Relaxed surfaces of ZrIr2Si (Pnma)

Miller indices refer to the conventional cell with roughly a = 6.9 Å, b = 6.8 Å, c = 5.2 Å. A slab's termination, or an adsorbate's site, needn't be the most stable one. Unless it was free, the lattice is the bulk crystal's, which may come from another functional.

A (110) slab (16 Ir, 8 Si and 8 Zr atoms), relaxed in r2SCAN:
32
Lattice="5.2243 0 0 0 9.7607 0 0 0 23.3943" pbc="T T F"
Si 4.518 9.048 7.524
Ir 3.136 1.211 7.722
Ir 4.729 6.701 7.999
Zr 4.513 3.889 8.147
Ir 1.892 5.506 8.218
Zr 1.901 8.39 8.256
Si 1.89 3.135 8.414
Ir 0.511 1.117 8.471
Si 3.284 6.573 9.888
Ir 4.734 8.609 10.001
Zr 3.254 1.329 10.297
Ir 3.136 4.165 10.429
Ir 0.543 3.062 10.526
Zr 0.657 5.942 10.599
Si 0.659 0.681 10.988
Ir 2.102 8.401 10.991
Si 4.565 4.151 12.407
Ir 3.122 6.192 12.404
Zr 4.567 8.651 12.795
Ir 4.681 1.77 12.868
Ir 2.088 0.667 12.965
Zr 1.971 3.503 13.097
Ir 0.49 5.984 13.393
Si 1.94 8.02 13.506
Ir 4.713 3.715 14.923
Si 3.335 1.697 14.98
Zr 3.323 6.203 15.138
Zr 0.711 0.943 15.248
Ir 3.332 9.087 15.177
Ir 0.495 7.892 15.395
Ir 2.088 3.621 15.672
Si 0.707 5.545 15.87

A (110) slab with H added as an adsorbate (1 H, 16 Ir, 8 Si and 8 Zr atoms), relaxed in r2SCAN with the first 18 atoms held:
33
Lattice="5.2243 0 0 0 9.7607 0 0 0 23.3943" pbc="T T F"
Si 4.518 9.048 6.274
Ir 3.136 1.211 6.472
Ir 4.729 6.701 6.749
Zr 4.513 3.889 6.897
Ir 1.892 5.506 6.968
Zr 1.901 8.39 7.006
Ir 0.511 1.117 7.221
Si 1.89 3.135 7.164
Si 3.284 6.573 8.638
Ir 4.734 8.609 8.751
Zr 3.254 1.329 9.047
Ir 3.136 4.165 9.179
Ir 0.543 3.062 9.276
Zr 0.657 5.942 9.349
Si 0.659 0.681 9.738
Ir 2.102 8.401 9.741
Si 4.565 4.151 11.157
Ir 3.122 6.192 11.154
Ir 4.68 1.774 11.603
Zr 4.542 8.648 11.556
Ir 2.077 0.65 11.73
Zr 1.968 3.495 11.849
Ir 0.483 6.004 12.167
Si 1.904 7.999 12.264
Si 3.346 1.678 13.721
Ir 4.71 3.705 13.666
Zr 3.334 6.194 13.879
Ir 3.305 9.056 13.916
Zr 0.708 0.92 14.021
Ir 0.542 7.89 14.238
Ir 2.082 3.606 14.416
Si 0.708 5.54 14.632
H 0.689 8.907 15.53

A (110) slab with H added as an adsorbate (1 H, 16 Ir, 8 Si and 8 Zr atoms), relaxed in r2SCAN with the first 18 atoms held:
33
Lattice="5.2243 0 0 0 9.7607 0 0 0 23.3943" pbc="T T F"
Si 4.518 9.048 6.274
Ir 3.136 1.211 6.472
Ir 4.729 6.701 6.749
Zr 4.513 3.889 6.897
Ir 1.892 5.506 6.968
Zr 1.901 8.39 7.006
Ir 0.511 1.117 7.221
Si 1.89 3.135 7.164
Si 3.284 6.573 8.638
Ir 4.734 8.609 8.751
Zr 3.254 1.329 9.047
Ir 3.136 4.165 9.179
Ir 0.543 3.062 9.276
Zr 0.657 5.942 9.349
Si 0.659 0.681 9.738
Ir 2.102 8.401 9.741
Si 4.565 4.151 11.157
Ir 3.122 6.192 11.154
Ir 4.678 1.774 11.593
Zr 4.553 8.658 11.573
Ir 2.089 0.638 11.728
Zr 1.972 3.499 11.853
Ir 0.479 5.997 12.15
Si 1.93 8 12.267
Si 3.335 1.668 13.719
Ir 4.707 3.698 13.66
Zr 3.335 6.191 13.893
Zr 0.691 0.953 14
Ir 3.313 9.059 14
Ir 0.542 7.869 14.2
Ir 2.086 3.603 14.422
Si 0.707 5.527 14.612
H 1.603 8.941 15.076

A (110) slab with H added as an adsorbate (1 H, 16 Ir, 8 Si and 8 Zr atoms), relaxed in r2SCAN with the first 18 atoms held:
33
Lattice="5.2243 0 0 0 9.7607 0 0 0 23.3943" pbc="T T F"
Si 4.518 9.048 6.274
Ir 3.136 1.211 6.472
Ir 4.729 6.701 6.749
Zr 4.513 3.889 6.897
Ir 1.892 5.506 6.968
Zr 1.901 8.39 7.006
Ir 0.511 1.117 7.221
Si 1.89 3.135 7.164
Si 3.284 6.573 8.638
Ir 4.734 8.609 8.751
Zr 3.254 1.329 9.047
Ir 3.136 4.165 9.179
Ir 0.543 3.062 9.276
Zr 0.657 5.942 9.349
Si 0.659 0.681 9.738
Ir 2.102 8.401 9.741
Si 4.565 4.151 11.157
Ir 3.122 6.192 11.154
Zr 4.559 8.632 11.545
Ir 4.689 1.763 11.614
Ir 2.086 0.639 11.736
Zr 1.966 3.486 11.83
Ir 0.506 5.98 12.154
Si 1.927 8.013 12.267
Si 3.341 1.727 13.724
Ir 4.704 3.726 13.657
Zr 3.303 6.198 13.869
Ir 3.311 9.142 13.944
Zr 0.718 0.95 14.014
Ir 0.537 7.863 14.205
Ir 2.068 3.622 14.41
Si 0.694 5.539 14.638
H 4.745 8.954 15.153

A (110) slab (16 Ir, 8 Si and 8 Zr atoms), relaxed in HSE06+D4 with the first 18 atoms held:
32
Lattice="5.2243 0 0 0 9.7607 0 0 0 23.3943" pbc="T T F"
Si 4.518 9.048 6.274
Ir 3.136 1.211 6.472
Ir 4.729 6.701 6.749
Zr 4.513 3.889 6.897
Ir 1.892 5.506 6.968
Zr 1.901 8.39 7.006
Ir 0.511 1.117 7.221
Si 1.89 3.135 7.164
Si 3.284 6.573 8.638
Ir 4.734 8.609 8.751
Zr 3.254 1.329 9.047
Ir 3.136 4.165 9.179
Ir 0.543 3.062 9.276
Zr 0.657 5.942 9.349
Si 0.659 0.681 9.738
Ir 2.102 8.401 9.741
Si 4.565 4.151 11.157
Ir 3.122 6.192 11.154
Zr 4.556 8.651 11.478
Ir 4.675 1.785 11.576
Ir 2.078 0.712 11.655
Zr 1.968 3.544 11.802
Ir 0.482 6.021 12.074
Si 1.944 8.049 12.204
Si 3.318 1.753 13.646
Ir 4.73 3.75 13.602
Zr 3.341 6.248 13.826
Ir 3.352 9.155 13.814
Zr 0.704 0.989 13.899
Ir 0.479 7.926 14.051
Ir 2.109 3.675 14.354
Si 0.72 5.574 14.516

A (110) slab with H added as an adsorbate (1 H, 16 Ir, 8 Si and 8 Zr atoms), relaxed in HSE06+D4 with the first 18 atoms held:
33
Lattice="5.2243 0 0 0 9.7607 0 0 0 23.3943" pbc="T T F"
Si 4.518 9.048 6.274
Ir 3.136 1.211 6.472
Ir 4.729 6.701 6.749
Zr 4.513 3.889 6.897
Ir 1.892 5.506 6.968
Zr 1.901 8.39 7.006
Ir 0.511 1.117 7.221
Si 1.89 3.135 7.164
Si 3.284 6.573 8.638
Ir 4.734 8.609 8.751
Zr 3.254 1.329 9.047
Ir 3.136 4.165 9.179
Ir 0.543 3.062 9.276
Zr 0.657 5.942 9.349
Si 0.659 0.681 9.738
Ir 2.102 8.401 9.741
Si 4.565 4.151 11.157
Ir 3.122 6.192 11.154
Zr 4.526 8.644 11.504
Ir 4.68 1.781 11.553
Ir 2.081 0.686 11.671
Zr 1.964 3.526 11.788
Ir 0.48 6.033 12.101
Si 1.906 8.022 12.215
Si 3.33 1.724 13.629
Ir 4.718 3.738 13.587
Zr 3.341 6.218 13.819
Ir 3.298 9.111 13.832
Zr 0.696 0.939 13.924
Ir 0.53 7.921 14.144
Ir 2.09 3.649 14.331
Si 0.711 5.576 14.543
H 0.652 8.98 15.407

A (110) slab with H added as an adsorbate (1 H, 16 Ir, 8 Si and 8 Zr atoms), relaxed in HSE06+D4 with the first 18 atoms held:
33
Lattice="5.2243 0 0 0 9.7607 0 0 0 23.3943" pbc="T T F"
Si 4.518 9.048 6.274
Ir 3.136 1.211 6.472
Ir 4.729 6.701 6.749
Zr 4.513 3.889 6.897
Ir 1.892 5.506 6.968
Zr 1.901 8.39 7.006
Ir 0.511 1.117 7.221
Si 1.89 3.135 7.164
Si 3.284 6.573 8.638
Ir 4.734 8.609 8.751
Zr 3.254 1.329 9.047
Ir 3.136 4.165 9.179
Ir 0.543 3.062 9.276
Zr 0.657 5.942 9.349
Si 0.659 0.681 9.738
Ir 2.102 8.401 9.741
Si 4.565 4.151 11.157
Ir 3.122 6.192 11.154
Zr 4.55 8.624 11.468
Ir 4.684 1.774 11.578
Ir 2.08 0.686 11.674
Zr 1.961 3.524 11.779
Ir 0.509 6.018 12.08
Si 1.937 8.053 12.219
Si 3.328 1.804 13.645
Ir 4.722 3.771 13.583
Zr 3.328 6.251 13.805
Ir 3.355 9.236 13.824
Zr 0.721 0.999 13.917
Ir 0.507 7.899 14.098
Ir 2.09 3.693 14.336
Si 0.707 5.58 14.545
H 4.69 8.997 15.058
